Relaxed structures from a DFT study of CH3N(CH3)CH2C(CH3)O adsorbed on Al-terminated θ-CuAl2(001)

They can include metastable forms and reference structures, such as a clean host or a free molecule. Learned potentials proposed many of the starting structures, and made any amorphous part.

A slab (Al64C5Cu24H11NO), relaxed in rev-vdW-DF2 with the first 48 atoms held:
106
Lattice="12.0884 0 0 0 12.0884 0 0 0 25" pbc="T T F"
Al 3.979 0.957 6
Al 10.023 0.957 6
Al 0.957 2.065 6
Al 7.001 2.065 6
Al 5.088 3.979 6
Al 11.132 3.979 6
Al 2.065 5.088 6
Al 8.11 5.088 6
Al 3.979 7.001 6
Al 10.023 7.001 6
Al 0.957 8.11 6
Al 7.001 8.11 6
Al 5.088 10.023 6
Al 11.132 10.023 6
Al 2.065 11.132 6
Al 8.11 11.132 6
Cu 0 0 7.218
Cu 6.044 0 7.218
Cu 3.022 3.022 7.218
Cu 9.066 3.022 7.218
Cu 0 6.044 7.218
Cu 6.044 6.044 7.218
Cu 3.022 9.066 7.218
Cu 9.066 9.066 7.218
Al 2.065 0.957 8.435
Al 8.11 0.957 8.435
Al 5.088 2.065 8.435
Al 11.132 2.065 8.435
Al 0.957 3.979 8.435
Al 7.001 3.979 8.435
Al 3.979 5.088 8.435
Al 10.023 5.088 8.435
Al 2.065 7.001 8.435
Al 8.11 7.001 8.435
Al 5.088 8.11 8.435
Al 11.132 8.11 8.435
Al 0.957 10.023 8.435
Al 7.001 10.023 8.435
Al 3.979 11.132 8.435
Al 10.023 11.132 8.435
Cu 0 0 9.653
Cu 6.044 0 9.653
Cu 3.022 3.022 9.653
Cu 9.066 3.022 9.653
Cu 0 6.044 9.653
Cu 6.044 6.044 9.653
Cu 3.022 9.066 9.653
Cu 9.066 9.066 9.653
Al 3.97 0.923 10.801
Al 10.043 0.964 10.828
Al 0.959 2.059 10.849
Al 6.974 2.072 10.815
Al 5.097 3.97 10.816
Al 11.146 3.96 10.807
Al 2.104 5.099 10.783
Al 8.101 5.091 10.835
Al 4.022 7.033 10.842
Al 10.006 6.988 10.816
Al 6.956 8.127 10.788
Al 0.94 8.153 10.798
Al 11.139 10.03 10.821
Al 2.083 11.123 10.819
Al 8.159 11.175 10.761
Al 5.047 10.031 10.87
Cu 0.019 0.019 12.133
Cu 3.005 2.974 12.114
Cu 9.049 3.015 12.117
Cu 12.068 6.049 12.098
Cu 9.065 9.054 12.13
Cu 6.041 12.054 12.11
Cu 6.032 6.089 12.194
Cu 3.056 9.049 12.168
Al 6.952 9.918 12.907
Al 2.077 6.896 12.966
Al 2.217 0.791 13.076
Al 8.149 0.907 13.076
Al 5.07 2.025 13.126
Al 11.155 2.119 13.115
Al 6.928 3.901 13.092
Al 0.931 3.969 13.09
Al 3.941 5.023 13.082
Al 10.042 5.053 13.136
Al 8.209 6.904 13.062
Al 11.207 8.175 13.084
Al 0.977 10.05 13.142
Al 10.013 11.154 13.118
Al 4.081 11.047 13.415
Al 4.762 7.769 13.543
O 5.918 9.149 14.229
C 5.045 10.105 15.004
H 6.619 11.593 15.285
N 4.327 7.762 15.64
H 2.243 7.356 15.66
H 3.061 9.428 15.66
C 4.121 9.223 15.883
C 5.942 10.961 15.88
H 3.289 5.951 16.002
H 6.419 7.823 16.035
H 5.674 6.199 16.116
C 3.159 7.027 16.173
C 5.535 7.263 16.356
H 5.32 11.638 16.489
H 6.554 10.346 16.567
H 4.282 9.426 16.96
H 3.057 7.224 17.255
H 5.397 7.38 17.445

A slab (Al64C5Cu24H11NO), relaxed in rev-vdW-DF2 with the first 48 atoms held:
106
Lattice="12.0884 0 0 0 12.0884 0 0 0 25" pbc="T T F"
Al 3.979 0.957 6
Al 10.023 0.957 6
Al 0.957 2.065 6
Al 7.001 2.065 6
Al 5.088 3.979 6
Al 11.132 3.979 6
Al 2.065 5.088 6
Al 8.11 5.088 6
Al 3.979 7.001 6
Al 10.023 7.001 6
Al 0.957 8.11 6
Al 7.001 8.11 6
Al 5.088 10.023 6
Al 11.132 10.023 6
Al 2.065 11.132 6
Al 8.11 11.132 6
Cu 0 0 7.218
Cu 6.044 0 7.218
Cu 3.022 3.022 7.218
Cu 9.066 3.022 7.218
Cu 0 6.044 7.218
Cu 6.044 6.044 7.218
Cu 3.022 9.066 7.218
Cu 9.066 9.066 7.218
Al 2.065 0.957 8.435
Al 8.11 0.957 8.435
Al 5.088 2.065 8.435
Al 11.132 2.065 8.435
Al 0.957 3.979 8.435
Al 7.001 3.979 8.435
Al 3.979 5.088 8.435
Al 10.023 5.088 8.435
Al 2.065 7.001 8.435
Al 8.11 7.001 8.435
Al 5.088 8.11 8.435
Al 11.132 8.11 8.435
Al 0.957 10.023 8.435
Al 7.001 10.023 8.435
Al 3.979 11.132 8.435
Al 10.023 11.132 8.435
Cu 0 0 9.653
Cu 6.044 0 9.653
Cu 3.022 3.022 9.653
Cu 9.066 3.022 9.653
Cu 0 6.044 9.653
Cu 6.044 6.044 9.653
Cu 3.022 9.066 9.653
Cu 9.066 9.066 9.653
Al 3.972 0.945 10.81
Al 0.961 2.087 10.801
Al 7.013 2.05 10.801
Al 5.119 3.956 10.816
Al 11.148 3.978 10.816
Al 2.084 5.109 10.807
Al 8.13 5.102 10.799
Al 3.979 6.998 10.836
Al 10.005 7.006 10.82
Al 0.945 8.129 10.821
Al 6.999 8.131 10.794
Al 5.111 10.012 10.807
Al 11.134 10.018 10.785
Al 2.081 11.148 10.796
Al 9.981 0.916 10.875
Al 8.101 11.143 10.936
Cu 0.015 0.015 12.096
Cu 3.044 3.027 12.113
Cu 9.095 3.003 12.125
Cu 6.044 6.035 12.116
Cu 12.077 6.063 12.121
Cu 3.03 9.055 12.123
Cu 6.034 12.061 12.143
Cu 9.036 9.114 12.162
Al 11.268 2.164 13.031
Al 5.234 8.221 13.017
Al 2.076 0.971 13.123
Al 5.106 2.099 13.089
Al 0.998 4.021 13.133
Al 7.001 3.97 13.085
Al 3.948 5.12 13.1
Al 9.977 5.141 13.093
Al 2.091 6.965 13.102
Al 8.112 6.991 13.092
Al 11.16 8.159 13.09
Al 0.953 10.016 13.094
Al 3.898 11.174 13.06
Al 10.207 11.031 13.205
Al 7.847 1.198 13.286
Al 7.023 10.109 13.382
O 9.718 11.685 14.756
C 8.619 0.47 15.057
H 9.841 2.261 15.353
N 7.185 10.442 15.488
H 7.853 8.44 15.715
H 9.158 9.679 15.698
H 5.098 10.826 15.678
H 6.664 0.349 15.941
C 9.135 1.627 15.913
H 5.575 9.118 15.908
C 7.582 11.827 15.914
C 8.147 9.448 16.046
C 5.861 10.159 16.107
H 8.311 2.275 16.255
H 9.668 1.229 16.797
H 7.95 11.735 16.959
H 8.117 9.49 17.148
H 5.921 10.326 17.196

A slab (Al64C5Cu24H11NO), relaxed in rev-vdW-DF2 with the first 48 atoms held:
106
Lattice="12.0884 0 0 0 12.0884 0 0 0 25" pbc="T T F"
Al 3.979 0.957 6
Al 10.023 0.957 6
Al 0.957 2.065 6
Al 7.001 2.065 6
Al 5.088 3.979 6
Al 11.132 3.979 6
Al 2.065 5.088 6
Al 8.11 5.088 6
Al 3.979 7.001 6
Al 10.023 7.001 6
Al 0.957 8.11 6
Al 7.001 8.11 6
Al 5.088 10.023 6
Al 11.132 10.023 6
Al 2.065 11.132 6
Al 8.11 11.132 6
Cu 0 0 7.218
Cu 6.044 0 7.218
Cu 3.022 3.022 7.218
Cu 9.066 3.022 7.218
Cu 0 6.044 7.218
Cu 6.044 6.044 7.218
Cu 3.022 9.066 7.218
Cu 9.066 9.066 7.218
Al 2.065 0.957 8.435
Al 8.11 0.957 8.435
Al 5.088 2.065 8.435
Al 11.132 2.065 8.435
Al 0.957 3.979 8.435
Al 7.001 3.979 8.435
Al 3.979 5.088 8.435
Al 10.023 5.088 8.435
Al 2.065 7.001 8.435
Al 8.11 7.001 8.435
Al 5.088 8.11 8.435
Al 11.132 8.11 8.435
Al 0.957 10.023 8.435
Al 7.001 10.023 8.435
Al 3.979 11.132 8.435
Al 10.023 11.132 8.435
Cu 0 0 9.653
Cu 6.044 0 9.653
Cu 3.022 3.022 9.653
Cu 9.066 3.022 9.653
Cu 0 6.044 9.653
Cu 6.044 6.044 9.653
Cu 3.022 9.066 9.653
Cu 9.066 9.066 9.653
Al 10.034 0.927 10.804
Al 3.979 0.956 10.819
Al 0.932 2.087 10.803
Al 5.087 3.978 10.846
Al 11.132 3.982 10.831
Al 2.057 5.125 10.81
Al 8.095 5.06 10.829
Al 9.98 6.949 10.756
Al 3.952 6.999 10.8
Al 6.972 8.122 10.785
Al 5.102 10.024 10.804
Al 11.148 10.011 10.816
Al 2.076 11.131 10.796
Al 8.131 11.14 10.79
Al 7 2.074 10.857
Al 0.956 8.146 10.877
Cu 9.01 9.05 12.048
Cu 6.104 0.03 12.137
Cu 9.068 2.97 12.147
Cu 3.019 3.067 12.126
Cu 6.024 6.032 12.12
Cu 3.033 9.077 12.134
Cu 0.034 12.04 12.127
Cu 0.01 6.12 12.206
Al 3.8 5.279 13.043
Al 5.174 8.16 13.044
Al 11.028 8.15 13.019
Al 8.362 0.717 13.075
Al 2.111 0.996 13.074
Al 5.112 2.115 13.125
Al 11.167 2.055 13.108
Al 6.978 3.95 13.134
Al 0.901 3.951 13.086
Al 9.972 5.097 13.114
Al 8.121 6.964 13.078
Al 7.017 10.037 13.135
Al 4.05 11.202 13.09
Al 10.212 10.879 13.284
Al 1.993 7.182 13.37
Al 1.43 10.402 13.421
O 11.129 9.499 14.325
C 0.322 9.767 15.064
N 1.764 7.617 15.467
H 3.131 9.243 15.513
H 11.819 11.823 15.507
H 3.875 7.626 15.671
H 0.696 5.809 15.778
H 11.792 7.852 15.809
C 0.605 8.486 15.861
H 2.469 5.68 15.96
C 3.015 8.246 15.959
C 0.032 10.904 16.036
C 1.595 6.313 16.161
H 0.935 11.141 16.619
H 11.309 10.631 16.738
H 0.756 8.735 16.929
H 2.979 8.336 17.06
H 1.494 6.474 17.249
